Relaxed surfaces of Mg3Pd20Si6 (F-43m)

Miller indices refer to the conventional cell with roughly a = 12.2 Å. A slab's termination, or an adsorbate's site, needn't be the most stable one. Unless it was free, the lattice is the bulk crystal's, which may come from another functional.

A (111) slab (6 Mg, 40 Pd and 12 Si atoms), relaxed in RPBE with the first 29 atoms held:
58
Lattice="8.7135 0 0 -4.3568 7.5461 0 0 0 27.6046" pbc="T T F"
Pd -2.133 3.799 10.644
Pd 2.133 3.799 10.644
Pd 0 7.494 10.644
Pd 1.501 0.866 10.916
Pd 7.213 0.866 10.916
Pd 4.357 5.813 10.916
Si 0 2.686 11.431
Si -2.031 6.203 11.431
Si 2.031 6.203 11.431
Mg 4.357 2.515 11.551
Pd 0 5.031 12.429
Mg 0 0 13.33
Pd 2.972 0.017 13.318
Pd 5.742 0.017 13.318
Pd 1.501 2.565 13.318
Pd 7.213 2.565 13.318
Pd 2.886 4.964 13.318
Pd 5.828 4.964 13.318
Pd 4.357 2.515 14.275
Si 2.326 1.343 15.229
Si 6.388 1.343 15.229
Si 4.357 4.86 15.229
Pd 0 1.698 15.768
Pd -2.886 6.697 15.768
Pd 2.886 6.697 15.768
Pd 4.357 0.011 16.002
Pd 2.188 3.767 16.002
Pd 6.525 3.767 16.002
Mg 4.357 2.515 16.887
Pd 0 5.031 7.267
Si -2.008 3.871 8.095
Si 2.008 3.871 8.095
Si 0 7.35 8.095
Pd 2.945 1.7 8.658
Pd 5.769 1.7 8.658
Pd 4.357 4.146 8.658
Pd 0 2.549 8.922
Pd -2.149 6.272 8.922
Pd 2.149 6.272 8.922
Mg 0 5.031 9.798
Pd 2.173 1.255 17.753
Pd 6.541 1.255 17.753
Pd 4.357 5.037 17.753
Pd 0 3.333 17.986
Pd -1.471 5.88 17.986
Pd 1.471 5.88 17.986
Si 4.357 0.189 18.563
Si 2.342 3.678 18.563
Si 6.371 3.678 18.563
Mg 0 0 19.228
Pd 4.357 2.515 19.559
Pd -1.415 2.46 20.346
Pd 1.415 2.46 20.346
Mg 0 5.031 20.283
Pd -2.934 5.091 20.346
Pd 2.934 5.091 20.346
Pd -1.519 7.542 20.346
Pd 1.519 7.542 20.346

A (111) slab with H added as an adsorbate (1 H, 6 Mg, 40 Pd and 12 Si atoms), relaxed in RPBE with the first 40 atoms held:
59
Lattice="8.7135 0 0 -4.3568 7.5461 0 0 0 27.6046" pbc="T T F"
Pd 0 5.031 6.017
Si -2.008 3.871 6.845
Si 2.008 3.871 6.845
Si 0 7.35 6.845
Pd 2.945 1.7 7.408
Pd 5.769 1.7 7.408
Pd 4.357 4.146 7.408
Pd 0 2.549 7.672
Pd -2.149 6.272 7.672
Pd 2.149 6.272 7.672
Mg 0 5.031 8.548
Pd -2.133 3.799 9.394
Pd 2.133 3.799 9.394
Pd 0 7.494 9.394
Pd 1.501 0.866 9.666
Pd 7.213 0.866 9.666
Pd 4.357 5.813 9.666
Si 0 2.686 10.181
Si -2.031 6.203 10.181
Si 2.031 6.203 10.181
Mg 4.357 2.515 10.301
Pd 0 5.031 11.179
Mg 0 0 12.08
Pd 2.972 0.017 12.068
Pd 5.742 0.017 12.068
Pd 1.501 2.565 12.068
Pd 7.213 2.565 12.068
Pd 2.886 4.964 12.068
Pd 5.828 4.964 12.068
Pd 4.357 2.515 13.025
Si 2.326 1.343 13.979
Si 6.388 1.343 13.979
Si 4.357 4.86 13.979
Pd 0 1.698 14.518
Pd -2.886 6.697 14.518
Pd 2.886 6.697 14.518
Pd 4.357 0.011 14.752
Pd 2.188 3.767 14.752
Pd 6.525 3.767 14.752
Mg 4.357 2.515 15.637
Pd 2.179 1.264 16.513
Pd 6.538 1.255 16.493
Pd 4.351 5.027 16.513
Pd -0.015 3.344 16.74
Pd -1.459 5.872 16.713
Pd 1.451 5.886 16.74
Si 4.356 0.194 17.321
Si 2.323 3.689 17.315
Si 6.366 3.676 17.321
Mg -4.337 7.533 18.026
Pd 4.339 2.525 18.308
Pd 2.821 0.015 19.138
Pd 5.9 0.002 19.082
Pd 7.304 2.433 19.083
Pd 1.404 2.469 19.09
Mg -0.042 5.054 19.052
Pd 2.92 5.095 19.09
Pd 5.754 5.092 19.139
H -1.818 6.079 20.08

A (111) slab with H added as an adsorbate (1 H, 6 Mg, 40 Pd and 12 Si atoms), relaxed in RPBE with the first 40 atoms held:
59
Lattice="8.7135 0 0 -4.3568 7.5461 0 0 0 27.6046" pbc="T T F"
Pd 0 5.031 6.017
Si -2.008 3.871 6.845
Si 2.008 3.871 6.845
Si 0 7.35 6.845
Pd 2.945 1.7 7.408
Pd 5.769 1.7 7.408
Pd 4.357 4.146 7.408
Pd 0 2.549 7.672
Pd -2.149 6.272 7.672
Pd 2.149 6.272 7.672
Mg 0 5.031 8.548
Pd -2.133 3.799 9.394
Pd 2.133 3.799 9.394
Pd 0 7.494 9.394
Pd 1.501 0.866 9.666
Pd 7.213 0.866 9.666
Pd 4.357 5.813 9.666
Si 0 2.686 10.181
Si -2.031 6.203 10.181
Si 2.031 6.203 10.181
Mg 4.357 2.515 10.301
Pd 0 5.031 11.179
Mg 0 0 12.08
Pd 2.972 0.017 12.068
Pd 5.742 0.017 12.068
Pd 1.501 2.565 12.068
Pd 7.213 2.565 12.068
Pd 2.886 4.964 12.068
Pd 5.828 4.964 12.068
Pd 4.357 2.515 13.025
Si 2.326 1.343 13.979
Si 6.388 1.343 13.979
Si 4.357 4.86 13.979
Pd 0 1.698 14.518
Pd -2.886 6.697 14.518
Pd 2.886 6.697 14.518
Pd 4.357 0.011 14.752
Pd 2.188 3.767 14.752
Pd 6.525 3.767 14.752
Mg 4.357 2.515 15.637
Pd 2.184 1.256 16.512
Pd 6.53 1.256 16.512
Pd 4.357 5.046 16.476
Pd 0 3.338 16.723
Pd -1.477 5.888 16.755
Pd 1.477 5.888 16.755
Si 4.357 0.206 17.337
Si 2.326 3.678 17.296
Si 6.387 3.678 17.296
Mg 0 0.011 17.986
Pd 4.357 2.551 18.365
Mg 0 5.031 19.032
Pd -1.406 2.452 19.08
Pd 1.406 2.452 19.08
Pd 2.943 5.084 19.096
Pd 5.771 5.084 19.096
Pd -1.534 7.532 19.107
Pd 1.534 7.532 19.107
H 4.357 4.083 19.686
